Relaxed structures from a DFT study of these cases:
- isopropoxodimethylaluminium adsorbed on a full inhibitor layer of acetylacetone (enol) (bound by Hacac → C5H7O2* + ½ H2; 2.7 per nm²) on bare W(110)
- the reaction [C5H7O2]* + AlMe2(OiPr) → Me* + [C5H7O2]AlMe(OiPr)* (AlMe2(OiPr) = isopropoxodimethylaluminium) at a full inhibitor layer of acetylacetone (enol) (bound by Hacac → C5H7O2* + ½ H2; 2.7 per nm²) on bare W(110)
- the reaction AlMe2(OiPr) → AlMe(OiPr)* + Me* (AlMe2(OiPr) = isopropoxodimethylaluminium) at a full inhibitor layer of acetylacetone (enol) (bound by Hacac → C5H7O2* + ½ H2; 2.7 per nm²) on bare W(110)
- the reaction AlMe2(OiPr) → AlC4H10O* + CH3* (AlMe2(OiPr) = isopropoxodimethylaluminium) at a full inhibitor layer of acetylacetone (enol) (bound by Hacac → C5H7O2* + ½ H2; 2.7 per nm²) on bare W(110)
- isopropoxodimethylaluminium adsorbed on a full inhibitor layer of acetylacetone (enol) (bound by Hacac → C5H7O2* + ½ H2; 2.7 per nm²), less one molecule per cell, on bare W(110)
- the reaction AlMe2(OiPr) → AlC4H10O* + CH3* (AlMe2(OiPr) = isopropoxodimethylaluminium) at a full inhibitor layer of acetylacetone (enol) (bound by Hacac → C5H7O2* + ½ H2; 2.7 per nm²), less one molecule per cell, on bare W(110)

They can include metastable forms and reference structures, such as a clean host or a free molecule. Learned potentials proposed many of the starting structures, and made any amorphous part.

A slab (AlC25H41O9W84), relaxed in r2SCAN+rVV10 with the first 42 atoms held:
160
Lattice="12.9382 0 0 -5.9863 11.47 0 0 0 27.5" pbc="T T F"
W 3.862 0.273 6
W 11.586 0.819 6
W 6.373 1.365 6
W 1.159 1.912 6
W 8.883 2.458 6
W 3.669 3.004 6
W -1.545 3.55 6
W 6.179 4.096 6
W 0.965 4.643 6
W 8.69 5.189 6
W 3.476 5.735 6
W -1.738 6.281 6
W 5.986 6.827 6
W 0.772 7.374 6
W 8.497 7.92 6
W 3.283 8.466 6
W -1.931 9.012 6
W 5.793 9.558 6
W 0.579 10.104 6
W -4.635 10.651 6
W 3.09 11.197 6
W 0 0 8.235
W 7.724 0.546 8.235
W 2.51 1.092 8.235
W 10.235 1.639 8.235
W 5.021 2.185 8.235
W -0.193 2.731 8.235
W 7.531 3.277 8.235
W 2.317 3.823 8.235
W 10.042 4.37 8.235
W 4.828 4.916 8.235
W -0.386 5.462 8.235
W 7.338 6.008 8.235
W 2.124 6.554 8.235
W -3.09 7.101 8.235
W 4.635 7.647 8.235
W -0.579 8.193 8.235
W 7.145 8.739 8.235
W 1.931 9.285 8.235
W -3.283 9.832 8.235
W 4.441 10.378 8.235
W -0.772 10.924 8.235
W 8.669 5.189 10.444
W 0.753 7.373 10.432
W -1.92 8.997 10.449
W 5.78 9.564 10.439
W 3.84 0.276 10.466
W 11.598 0.827 10.451
W 6.366 1.346 10.517
W 1.152 1.893 10.503
W 8.861 2.456 10.464
W 3.654 3.007 10.469
W -1.54 3.53 10.497
W 6.161 4.063 10.492
W 0.945 4.641 10.465
W 3.476 5.714 10.51
W -1.752 6.257 10.463
W 5.979 6.82 10.466
W 8.517 7.924 10.488
W 3.266 8.443 10.459
W 0.597 10.115 10.484
W -4.637 10.632 10.518
W 3.101 11.188 10.451
W 4.438 10.302 12.532
W 2.516 1.032 12.624
W 7.56 3.257 12.632
W -0.386 5.466 12.627
W 7.356 5.964 12.587
W 2.064 6.568 12.643
W -0.573 8.144 12.563
W 7.049 8.694 12.645
W 7.863 0.512 12.706
W 10.208 1.598 12.657
W -0.134 2.772 12.732
W 2.268 3.784 12.716
W 9.981 4.361 12.674
W 4.911 4.956 12.715
W -3.093 7.092 12.675
W 4.666 7.619 12.679
W 1.89 9.278 12.674
W -3.162 9.785 12.732
W -0.814 10.887 12.651
W 4.975 2.104 12.807
W 6.904 11.385 12.831
O 11.995 1.488 14.15
O 7.503 1.905 14.244
O 4.117 3.727 14.151
O -0.62 4.194 14.289
O -3.541 8.413 14.323
O 1.489 10.649 14.315
O -3.623 11.164 14.271
O 4.535 6.391 14.351
C 2.357 5.314 14.622
C 3.151 6.557 14.631
C 8.011 8.417 14.624
C 5.509 0.576 14.749
C 10.694 1.631 14.733
C 6.152 1.901 14.695
C 10.231 3.004 14.742
C -1.992 4.273 14.686
C 0.108 10.709 14.657
C 2.84 3.931 14.77
C 7.407 9.722 14.802
C -4.96 11.067 14.763
H 9.272 3.083 15.247
H 1.419 5.417 15.164
H 7.84 6.321 15.158
H 4.592 0.57 15.334
H -0.049 8.684 15.366
H 6.491 9.682 15.383
H 4.64 11.121 15.527
H -1.777 6.21 15.586
C 7.593 7.317 15.559
H 3.368 8.475 15.578
H 6.293 3.804 15.691
H 6.51 7.339 15.705
C -0.292 9.701 15.697
C 10.327 0.666 15.81
H 0.908 1.472 15.807
C -2.156 5.217 15.844
C 2.948 7.488 15.796
H 9.242 0.663 15.92
C 6.077 2.759 15.93
H -1.366 9.747 15.873
C 0.847 0.408 16.012
H 2.938 2.199 16.026
H 1.885 7.613 16.002
C 2.667 3.253 16.084
H 9.728 5.312 16.107
H 5.103 2.708 16.405
H 1.623 3.328 16.386
H 12.816 0.202 16.46
H 8.138 7.408 16.514
H 6.825 2.402 16.648
H 0.235 9.89 16.643
H 1.618 0.128 16.74
H -1.613 4.847 16.725
H 3.436 7.087 16.694
H 10.78 0.916 16.777
H 3.276 3.741 16.856
H -2.706 8.238 17.119
H 4.939 9.204 17.21
H 5.488 5.664 17.373
H -1.482 7.457 18.132
C -2.406 8.041 18.151
C 5.49 9.235 18.154
H 6.051 10.173 18.189
H 6.909 5.129 18.269
C 6.079 5.842 18.278
H 9.251 6.342 18.394
Al 6.669 7.702 18.375
H -2.205 8.999 18.636
C -3.507 7.306 18.9
O 8.256 8.093 18.867
H 4.732 9.278 18.943
H 5.441 5.577 19.128
C -3.124 7.018 20.342
H -2.222 6.405 20.393
H 9.007 6.489 20.853
H -2.941 7.956 20.871

A slab (AlC25H41O9W84), relaxed in r2SCAN+rVV10 with the first 42 atoms held:
160
Lattice="12.9382 0 0 -5.9863 11.47 0 0 0 27.5" pbc="T T F"
W 3.862 0.273 6
W 11.586 0.819 6
W 6.373 1.365 6
W 1.159 1.912 6
W 8.883 2.458 6
W 3.669 3.004 6
W -1.545 3.55 6
W 6.179 4.096 6
W 0.965 4.643 6
W 8.69 5.189 6
W 3.476 5.735 6
W -1.738 6.281 6
W 5.986 6.827 6
W 0.772 7.374 6
W 8.497 7.92 6
W 3.283 8.466 6
W -1.931 9.012 6
W 5.793 9.558 6
W 0.579 10.104 6
W -4.635 10.651 6
W 3.09 11.197 6
W 0 0 8.235
W 7.724 0.546 8.235
W 2.51 1.092 8.235
W 10.235 1.639 8.235
W 5.021 2.185 8.235
W -0.193 2.731 8.235
W 7.531 3.277 8.235
W 2.317 3.823 8.235
W 10.042 4.37 8.235
W 4.828 4.916 8.235
W -0.386 5.462 8.235
W 7.338 6.008 8.235
W 2.124 6.554 8.235
W -3.09 7.101 8.235
W 4.635 7.647 8.235
W -0.579 8.193 8.235
W 7.145 8.739 8.235
W 1.931 9.285 8.235
W -3.283 9.832 8.235
W 4.441 10.378 8.235
W -0.772 10.924 8.235
W 8.669 5.189 10.443
W 0.753 7.374 10.432
W -1.92 8.997 10.449
W 5.78 9.564 10.438
W 3.841 0.277 10.466
W 11.599 0.827 10.451
W 6.367 1.347 10.516
W 1.153 1.893 10.502
W 8.861 2.456 10.464
W 3.655 3.007 10.47
W -1.541 3.53 10.498
W 6.162 4.063 10.492
W 0.945 4.642 10.465
W 3.476 5.714 10.51
W -1.752 6.258 10.464
W 5.98 6.821 10.465
W 8.517 7.923 10.489
W 3.267 8.442 10.459
W 0.598 10.115 10.484
W -4.637 10.632 10.518
W 3.102 11.187 10.451
W 4.438 10.299 12.532
W 2.52 1.032 12.623
W 7.56 3.257 12.633
W -0.386 5.467 12.626
W 7.356 5.964 12.586
W 2.064 6.567 12.643
W -0.572 8.145 12.562
W 7.051 8.697 12.647
W -0.811 10.888 12.65
W 7.863 0.512 12.705
W 10.208 1.599 12.655
W -0.133 2.773 12.731
W 2.269 3.783 12.717
W 9.981 4.362 12.675
W 4.915 4.956 12.717
W -3.096 7.092 12.677
W 4.669 7.62 12.677
W 1.892 9.277 12.675
W -3.162 9.786 12.729
W 4.979 2.107 12.81
W 6.908 11.388 12.825
O 11.993 1.485 14.145
O 7.507 1.902 14.245
O 4.127 3.727 14.156
O -0.625 4.192 14.286
O 4.533 6.394 14.349
O -3.54 8.42 14.324
O 1.49 10.646 14.316
O -3.603 11.168 14.273
C 2.358 5.309 14.616
C 3.148 6.555 14.629
C 8.012 8.434 14.629
C 5.511 0.575 14.749
C 10.693 1.626 14.731
C 6.157 1.898 14.698
C 10.229 2.999 14.742
C -1.996 4.27 14.686
C 0.108 10.706 14.656
C 2.847 3.928 14.77
C 7.413 9.745 14.802
C -4.944 11.085 14.754
H 9.27 3.076 15.246
H 1.42 5.409 15.159
H 7.851 6.347 15.192
H 4.594 0.57 15.335
H -0.044 8.682 15.364
H 6.501 9.708 15.389
H 4.64 11.113 15.517
H -1.791 6.209 15.583
C 7.598 7.345 15.579
H 3.365 8.47 15.58
H 6.308 3.798 15.694
H 6.516 7.366 15.726
C -0.294 9.697 15.695
C 10.33 0.657 15.806
H 0.92 1.504 15.769
C -2.16 5.214 15.844
C 2.943 7.483 15.795
H 9.246 0.655 15.924
C 6.086 2.754 15.933
H -1.37 9.738 15.863
C 0.861 0.443 15.993
H 1.879 7.608 15.999
H 2.96 2.213 16.051
C 2.686 3.267 16.095
H 9.725 5.3 16.115
H -0.107 0.244 16.445
H 5.113 2.709 16.409
H 1.644 3.341 16.406
H 8.145 7.457 16.532
H 0.225 9.888 16.644
H 1.635 0.179 16.723
H 6.833 2.394 16.651
H -1.608 4.85 16.721
H 3.428 7.08 16.693
H 10.789 0.901 16.772
H 3.3 3.768 16.854
H -2.651 8.119 17.211
H 5.458 5.666 17.32
H 4.92 9.163 17.306
H 6.193 10.118 18.084
H 6.862 5.067 18.2
C 6.052 5.801 18.23
H -1.453 7.315 18.237
C -2.373 7.906 18.245
C 5.58 9.219 18.176
H 9.264 6.214 18.438
Al 6.696 7.638 18.383
H -2.176 8.855 18.749
O 8.279 7.967 18.926
C -3.493 7.168 18.964
H 4.928 9.365 19.044
H 5.406 5.527 19.07
C -3.136 6.855 20.407
H -2.235 6.24 20.464
H 8.986 6.319 20.894
H -2.96 7.784 20.953

A slab (AlC25H41O9W84), relaxed in r2SCAN+rVV10 with the first 42 atoms held:
160
Lattice="12.9382 0 0 -5.9863 11.47 0 0 0 27.5" pbc="T T F"
W 3.862 0.273 6
W 11.586 0.819 6
W 6.373 1.365 6
W 1.159 1.912 6
W 8.883 2.458 6
W 3.669 3.004 6
W -1.545 3.55 6
W 6.179 4.096 6
W 0.965 4.643 6
W 8.69 5.189 6
W 3.476 5.735 6
W -1.738 6.281 6
W 5.986 6.827 6
W 0.772 7.374 6
W 8.497 7.92 6
W 3.283 8.466 6
W -1.931 9.012 6
W 5.793 9.558 6
W 0.579 10.104 6
W -4.635 10.651 6
W 3.09 11.197 6
W 0 0 8.235
W 7.724 0.546 8.235
W 2.51 1.092 8.235
W 10.235 1.639 8.235
W 5.021 2.185 8.235
W -0.193 2.731 8.235
W 7.531 3.277 8.235
W 2.317 3.823 8.235
W 10.042 4.37 8.235
W 4.828 4.916 8.235
W -0.386 5.462 8.235
W 7.338 6.008 8.235
W 2.124 6.554 8.235
W -3.09 7.101 8.235
W 4.635 7.647 8.235
W -0.579 8.193 8.235
W 7.145 8.739 8.235
W 1.931 9.285 8.235
W -3.283 9.832 8.235
W 4.441 10.378 8.235
W -0.772 10.924 8.235
W 11.593 0.832 10.449
W 8.868 2.458 10.435
W 0.746 7.369 10.446
W 5.771 9.564 10.449
W 3.86 0.273 10.485
W 6.382 1.353 10.499
W 1.156 1.9 10.485
W 3.658 3.007 10.474
W -1.533 3.528 10.459
W 6.168 4.087 10.464
W 0.949 4.644 10.465
W 8.681 5.182 10.457
W 3.469 5.722 10.505
W -1.741 6.281 10.481
W 5.978 6.839 10.475
W 8.494 7.919 10.5
W 3.262 8.451 10.458
W -1.923 9.008 10.482
W 0.578 10.099 10.513
W -4.643 10.634 10.474
W 3.101 11.191 10.458
W 9.961 4.371 12.549
W 7.834 0.547 12.64
W 2.53 1.024 12.637
W -0.409 5.413 12.644
W 7.362 5.926 12.614
W 2.091 6.57 12.619
W -3.244 9.801 12.627
W 4.394 10.282 12.555
W 10.236 1.651 12.656
W 5.032 2.168 12.715
W -0.176 2.791 12.715
W 7.541 3.185 12.701
W 2.273 3.759 12.727
W 4.92 4.961 12.683
W -3.129 7.1 12.701
W 4.666 7.636 12.702
W -0.609 8.098 12.702
W 7.061 8.738 12.733
W 1.884 9.274 12.67
W 6.956 11.409 12.732
W -0.782 10.92 12.754
O 11.97 1.363 13.999
O 4.129 3.739 14.122
O 1.028 10.73 14.063
O 7.736 1.899 14.34
C 9.094 5.663 14.323
O -3.346 11.221 14.341
O -0.45 4.057 14.448
O 4.607 6.378 14.351
O -3.514 8.619 14.45
C 5.453 1.04 14.625
H 9.487 4.635 14.584
C 2.392 5.355 14.57
H 7.993 5.576 14.6
C 3.232 6.575 14.613
C 6.406 2.179 14.663
H -0.221 7.117 14.656
C 7.984 8.709 14.717
C 7.439 10.089 14.672
C -4.729 11.339 14.651
C 10.737 1.536 14.792
C 2.871 3.966 14.78
H 4.491 10.845 14.932
C -0.107 11.099 14.949
Al -1.891 9.586 15.015
H 1.471 5.474 15.139
H 9.525 6.299 15.104
H 4.574 1.237 15.242
C -0.667 7.973 15.199
H 6.57 10.168 15.317
C 10.373 0.283 15.55
H 1.147 1.839 15.489
C -1.246 3.789 15.52
H 3.504 8.465 15.61
C 10.895 2.703 15.658
H 6.997 3.976 15.689
H 9.319 0.344 15.827
C 1.052 0.804 15.809
C 3.056 7.485 15.801
H 0.149 8.372 15.799
C 6.362 3.102 15.854
H -1.383 7.491 15.87
H 6.41 7.938 15.91
C 7.502 7.964 15.939
H 7.84 6.934 15.987
H 1.999 7.624 16.025
H 5.358 3.45 16.064
C 2.828 3.452 16.183
H 0.067 0.682 16.254
H 3.166 2.42 16.257
H -1.667 5.736 16.301
C 0.405 10.986 16.374
H 10.967 0.134 16.462
H 7.232 0.211 16.477
H 1.809 0.578 16.566
H 10.325 2.661 16.581
H 1.808 3.504 16.566
C -1.164 4.816 16.601
O -2.332 9.994 16.646
H 0.761 9.985 16.615
H 6.741 2.567 16.732
H 3.544 7.047 16.682
H 3.457 4.077 16.829
H -0.124 5.082 16.812
H 7.812 8.469 16.858
H -0.381 11.253 17.074
H -3.029 8.22 17.44
H -1.627 4.455 17.518
C -2.617 9.194 17.765
H -0.609 8.395 18.009
H -4.555 10.125 18.021
C -1.37 8.909 18.597
C -3.668 9.897 18.614
H -0.944 9.844 18.97
H -3.262 10.844 18.982
H -1.618 8.281 19.457
H -3.964 9.289 19.471

A slab (AlC25H41O9W84), relaxed in r2SCAN+rVV10 with the first 42 atoms held:
160
Lattice="12.9382 0 0 -5.9863 11.47 0 0 0 27.5" pbc="T T F"
W 3.862 0.273 6
W 11.586 0.819 6
W 6.373 1.365 6
W 1.159 1.912 6
W 8.883 2.458 6
W 3.669 3.004 6
W -1.545 3.55 6
W 6.179 4.096 6
W 0.965 4.643 6
W 8.69 5.189 6
W 3.476 5.735 6
W -1.738 6.281 6
W 5.986 6.827 6
W 0.772 7.374 6
W 8.497 7.92 6
W 3.283 8.466 6
W -1.931 9.012 6
W 5.793 9.558 6
W 0.579 10.104 6
W -4.635 10.651 6
W 3.09 11.197 6
W 0 0 8.235
W 7.724 0.546 8.235
W 2.51 1.092 8.235
W 10.235 1.639 8.235
W 5.021 2.185 8.235
W -0.193 2.731 8.235
W 7.531 3.277 8.235
W 2.317 3.823 8.235
W 10.042 4.37 8.235
W 4.828 4.916 8.235
W -0.386 5.462 8.235
W 7.338 6.008 8.235
W 2.124 6.554 8.235
W -3.09 7.101 8.235
W 4.635 7.647 8.235
W -0.579 8.193 8.235
W 7.145 8.739 8.235
W 1.931 9.285 8.235
W -3.283 9.832 8.235
W 4.441 10.378 8.235
W -0.772 10.924 8.235
W 11.594 0.832 10.447
W 8.868 2.457 10.435
W 0.746 7.369 10.445
W 5.772 9.564 10.448
W 3.861 0.272 10.487
W 6.38 1.351 10.5
W 1.157 1.9 10.486
W 3.657 3.007 10.474
W -1.533 3.528 10.459
W 6.167 4.087 10.464
W 0.95 4.644 10.465
W 8.682 5.183 10.456
W 3.469 5.722 10.504
W -1.741 6.28 10.481
W 5.978 6.838 10.475
W 8.495 7.919 10.5
W 3.262 8.451 10.456
W -1.923 9.008 10.482
W 0.579 10.099 10.515
W -4.643 10.634 10.475
W 3.1 11.191 10.458
W 9.96 4.369 12.55
W 7.838 0.55 12.645
W 2.529 1.025 12.637
W -0.409 5.413 12.644
W 7.361 5.926 12.616
W 2.089 6.569 12.617
W -3.244 9.801 12.627
W 4.394 10.283 12.553
W 10.237 1.651 12.658
W 5.028 2.17 12.718
W -0.174 2.791 12.716
W 7.547 3.19 12.684
W 2.275 3.759 12.728
W 4.92 4.964 12.685
W -3.13 7.099 12.698
W 4.667 7.638 12.698
W -0.607 8.098 12.701
W 7.062 8.737 12.732
W 1.885 9.272 12.669
W 6.955 11.408 12.733
W -0.779 10.915 12.761
O 11.969 1.364 14
O 4.136 3.744 14.131
O 1.042 10.727 14.068
O 7.711 1.921 14.333
C 9.096 5.66 14.324
O 4.599 6.385 14.349
O -3.352 11.221 14.339
O -0.453 4.06 14.449
O -3.513 8.616 14.448
C 5.445 1.016 14.624
H 9.489 4.633 14.588
C 2.39 5.354 14.572
H 7.998 5.571 14.605
C 3.223 6.577 14.612
C 6.372 2.172 14.658
H -0.201 7.112 14.656
C 7.985 8.705 14.717
C 7.437 10.083 14.67
C -4.735 11.336 14.651
C 10.735 1.538 14.794
C 2.874 3.967 14.78
H 4.499 10.848 14.94
C -0.1 11.082 14.947
Al -1.889 9.567 15.012
H 1.467 5.47 15.138
H 9.531 6.3 15.1
H 4.559 1.198 15.233
C -0.671 7.954 15.199
H 6.567 10.159 15.316
H 1.132 1.833 15.497
C -1.244 3.79 15.522
C 10.37 0.287 15.554
H 6.585 4.126 15.578
H 3.488 8.47 15.604
C 10.897 2.704 15.661
H 9.313 0.343 15.82
C 1.044 0.796 15.812
C 6.308 3.103 15.845
C 3.046 7.489 15.799
H 0.128 8.361 15.816
H -1.393 7.456 15.852
H 6.416 7.919 15.908
C 7.507 7.961 15.941
H 7.862 6.938 15.999
H 1.989 7.622 16.026
C 2.817 3.449 16.181
H 0.062 0.666 16.26
H 3.143 2.413 16.254
H 5.318 3.128 16.285
H -1.701 5.718 16.337
C 0.404 10.975 16.375
H 10.956 0.145 16.473
H 7.217 0.215 16.484
H 1.805 0.572 16.566
H 7.015 2.737 16.598
H 10.332 2.66 16.588
H 1.794 3.509 16.555
C -1.159 4.811 16.61
O -2.328 9.979 16.644
H 0.775 9.981 16.619
H 3.539 7.055 16.679
H 3.447 4.067 16.832
H -0.122 5.107 16.791
H 7.806 8.478 16.858
H -0.39 11.231 17.071
H -3.037 8.212 17.441
H -1.582 4.429 17.537
C -2.613 9.181 17.764
H -0.613 8.359 17.992
H -4.543 10.125 18.04
C -1.363 8.882 18.587
C -3.649 9.894 18.622
H -0.922 9.811 18.957
H -3.232 10.838 18.983
H -1.612 8.256 19.447
H -3.939 9.289 19.484

A slab (C20H28O8W84), relaxed in r2SCAN+rVV10 with the first 42 atoms held:
140
Lattice="12.9382 0 0 -5.9863 11.47 0 0 0 25" pbc="T T F"
W 3.862 0.273 6
W 11.586 0.819 6
W 6.373 1.365 6
W 1.159 1.912 6
W 8.883 2.458 6
W 3.669 3.004 6
W -1.545 3.55 6
W 6.179 4.096 6
W 0.965 4.643 6
W 8.69 5.189 6
W 3.476 5.735 6
W -1.738 6.281 6
W 5.986 6.827 6
W 0.772 7.374 6
W 8.497 7.92 6
W 3.283 8.466 6
W -1.931 9.012 6
W 5.793 9.558 6
W 0.579 10.104 6
W -4.635 10.651 6
W 3.09 11.197 6
W 0 0 8.235
W 7.724 0.546 8.235
W 2.51 1.092 8.235
W 10.235 1.639 8.235
W 5.021 2.185 8.235
W -0.193 2.731 8.235
W 7.531 3.277 8.235
W 2.317 3.823 8.235
W 10.042 4.37 8.235
W 4.828 4.916 8.235
W -0.386 5.462 8.235
W 7.338 6.008 8.235
W 2.124 6.554 8.235
W -3.09 7.101 8.235
W 4.635 7.647 8.235
W -0.579 8.193 8.235
W 7.145 8.739 8.235
W 1.931 9.285 8.235
W -3.283 9.832 8.235
W 4.441 10.378 8.235
W -0.772 10.924 8.235
W 8.668 5.19 10.445
W 0.753 7.373 10.432
W -1.92 8.997 10.449
W 5.781 9.562 10.439
W 3.841 0.278 10.465
W 11.6 0.827 10.451
W 6.368 1.347 10.516
W 1.153 1.893 10.501
W 8.861 2.457 10.465
W 3.655 3.007 10.469
W -1.541 3.531 10.497
W 6.162 4.064 10.491
W 0.945 4.642 10.465
W 3.475 5.715 10.51
W -1.753 6.258 10.464
W 5.98 6.82 10.466
W 8.516 7.924 10.491
W 3.267 8.443 10.458
W 0.598 10.115 10.483
W -4.637 10.631 10.519
W 3.102 11.187 10.451
W 4.438 10.299 12.531
W 2.519 1.034 12.621
W 7.558 3.256 12.636
W -0.386 5.465 12.626
W 7.356 5.964 12.589
W 2.064 6.569 12.644
W -0.572 8.145 12.562
W -0.812 10.887 12.647
W 7.863 0.513 12.705
W 10.211 1.597 12.655
W -0.133 2.775 12.729
W 2.269 3.784 12.715
W 9.981 4.363 12.674
W 4.914 4.953 12.715
W -3.095 7.092 12.679
W 4.67 7.62 12.677
W 7.051 8.694 12.657
W 1.893 9.278 12.674
W -3.161 9.789 12.729
W 4.982 2.106 12.808
W 6.906 11.384 12.828
O 11.992 1.487 14.144
O 4.125 3.726 14.156
O 7.514 1.902 14.251
O -0.615 4.193 14.289
O 4.537 6.386 14.34
O -3.541 8.426 14.315
O 1.489 10.649 14.315
O -3.605 11.173 14.273
C 2.361 5.312 14.618
C 3.156 6.554 14.628
C 8.014 8.43 14.648
C 5.509 0.578 14.741
C 10.692 1.631 14.729
C 6.16 1.901 14.693
C 10.233 3.007 14.739
C -1.987 4.274 14.686
C 0.106 10.707 14.652
C 2.844 3.929 14.767
C 7.411 9.744 14.792
C -4.948 11.089 14.751
H 9.275 3.086 15.245
H 1.423 5.416 15.16
H 4.593 0.573 15.327
H 7.915 6.373 15.271
H -0.027 8.686 15.365
H 6.497 9.705 15.377
H 4.633 11.122 15.521
H -1.785 6.214 15.584
C 7.637 7.368 15.644
H 3.407 8.46 15.591
H 6.306 3.795 15.705
C -0.289 9.699 15.695
C 10.33 0.668 15.809
H 0.874 1.502 15.778
C -2.147 5.216 15.847
H 6.56 7.369 15.814
C 2.969 7.48 15.8
H 9.246 0.672 15.93
C 6.08 2.749 15.934
H -1.366 9.727 15.862
C 0.858 0.439 15.996
H 2.942 2.204 16.031
H 1.908 7.621 16.01
C 2.671 3.258 16.084
H 9.742 5.295 16.129
H 5.1 2.701 16.397
H 1.626 3.333 16.387
H -0.09 0.204 16.474
H 8.158 7.527 16.598
H 0.231 9.898 16.642
H 1.662 0.203 16.704
H 6.819 2.38 16.656
H -1.581 4.851 16.715
H 3.451 7.061 16.693
H 10.795 0.918 16.771
H 3.279 3.749 16.853

A slab (AlC25H41O9W84), relaxed in r2SCAN+rVV10 with the first 42 atoms held:
160
Lattice="12.9382 0 0 -5.9863 11.47 0 0 0 27.5" pbc="T T F"
W 3.862 0.273 6
W 11.586 0.819 6
W 6.373 1.365 6
W 1.159 1.912 6
W 8.883 2.458 6
W 3.669 3.004 6
W -1.545 3.55 6
W 6.179 4.096 6
W 0.965 4.643 6
W 8.69 5.189 6
W 3.476 5.735 6
W -1.738 6.281 6
W 5.986 6.827 6
W 0.772 7.374 6
W 8.497 7.92 6
W 3.283 8.466 6
W -1.931 9.012 6
W 5.793 9.558 6
W 0.579 10.104 6
W -4.635 10.651 6
W 3.09 11.197 6
W 0 0 8.235
W 7.724 0.546 8.235
W 2.51 1.092 8.235
W 10.235 1.639 8.235
W 5.021 2.185 8.235
W -0.193 2.731 8.235
W 7.531 3.277 8.235
W 2.317 3.823 8.235
W 10.042 4.37 8.235
W 4.828 4.916 8.235
W -0.386 5.462 8.235
W 7.338 6.008 8.235
W 2.124 6.554 8.235
W -3.09 7.101 8.235
W 4.635 7.647 8.235
W -0.579 8.193 8.235
W 7.145 8.739 8.235
W 1.931 9.285 8.235
W -3.283 9.832 8.235
W 4.441 10.378 8.235
W -0.772 10.924 8.235
W 11.598 0.822 10.433
W 8.865 2.477 10.446
W 8.664 5.19 10.441
W 5.777 9.557 10.448
W 3.101 11.178 10.45
W 3.86 0.271 10.497
W 6.376 1.334 10.501
W 1.158 1.889 10.489
W 3.652 3.007 10.477
W -1.538 3.54 10.488
W 6.168 4.07 10.453
W 0.948 4.657 10.467
W 3.477 5.717 10.503
W -1.762 6.277 10.473
W 5.98 6.835 10.468
W 0.755 7.367 10.452
W 8.511 7.934 10.489
W 3.254 8.442 10.467
W -1.928 9.023 10.468
W 0.574 10.104 10.516
W -4.643 10.636 10.51
W 7.832 0.558 12.62
W 2.517 1.037 12.62
W 10.219 1.586 12.602
W 4.926 4.906 12.633
W 7.374 5.973 12.555
W -0.582 8.071 12.583
W 4.423 10.261 12.555
W 5.036 2.138 12.738
W -0.125 2.764 12.691
W 7.534 3.256 12.662
W 2.262 3.783 12.716
W 9.998 4.386 12.661
W -0.417 5.388 12.661
W 2.108 6.556 12.727
W -3.114 7.11 12.674
W 4.662 7.611 12.695
W 7.09 8.721 12.722
W 1.929 9.266 12.697
W -3.209 9.817 12.697
W 6.895 11.393 12.786
W -0.803 10.886 12.86
O 11.941 1.464 14.047
O 4.245 3.66 14.135
O 1.101 10.769 14.069
O 7.726 1.904 14.281
O 4.8 6.255 14.298
C 0.952 7.911 14.29
O -3.605 11.273 14.321
O -0.511 4.16 14.361
O -3.47 8.597 14.505
C 6.395 2.151 14.629
C 2.553 5.263 14.63
H -0.148 8.081 14.554
C 5.484 0.973 14.671
C 10.664 1.63 14.674
C 10.263 3.022 14.672
C 2.972 3.853 14.74
C -1.898 4.25 14.664
C 3.457 6.445 14.653
C 8.021 8.603 14.729
C -4.965 11.247 14.737
H 1.468 8.722 14.84
H 1.12 7.044 14.919
C 7.396 9.914 14.85
C -0.015 11.06 14.952
H 9.321 3.144 15.194
H 4.624 1.154 15.312
H 1.684 5.385 15.276
H 7.992 6.579 15.421
H 6.487 9.882 15.443
H 0.759 1.774 15.496
H 6.717 4.087 15.542
Al -2.083 9.491 15.45
H 4.583 11.13 15.493
H -1.731 6.154 15.664
C 7.625 7.562 15.738
H 3.914 8.276 15.691
C 10.289 0.684 15.763
C 6.371 3.085 15.817
C -2.151 5.161 15.824
H 6.538 7.501 15.806
C 0.728 0.747 15.85
H 9.204 0.711 15.861
C 3.463 7.3 15.9
H 9.714 5.269 15.985
H 3.03 2.148 16.051
C 2.813 3.214 16.081
O -1.233 8.181 16.25
H -0.261 0.557 16.254
H 5.383 3.174 16.253
H 2.479 7.454 16.326
H 1.785 3.338 16.42
C 0.432 10.788 16.37
H 0.678 9.74 16.537
H 1.326 11.395 16.548
H 7.051 2.68 16.577
H 1.438 0.632 16.664
H 10.729 0.937 16.735
H -1.712 4.729 16.734
H 4.078 6.79 16.65
H 8.037 7.786 16.731
H 3.467 3.696 16.818
H 3.342 0.184 16.852
C -2.726 10.574 16.971
H -0.327 11.089 17.087
H -3.779 10.351 17.164
H -0.009 6.107 17.33
H 1.054 7.506 17.544
C -1.047 7.985 17.64
H -2.612 6.509 17.93
C 0.125 7.043 17.875
H -2.187 10.309 17.882
H -0.782 8.941 18.116
H -3.136 8.181 18.168
C -2.314 7.481 18.321
H 0.23 6.815 18.938
H -2.151 7.384 19.398
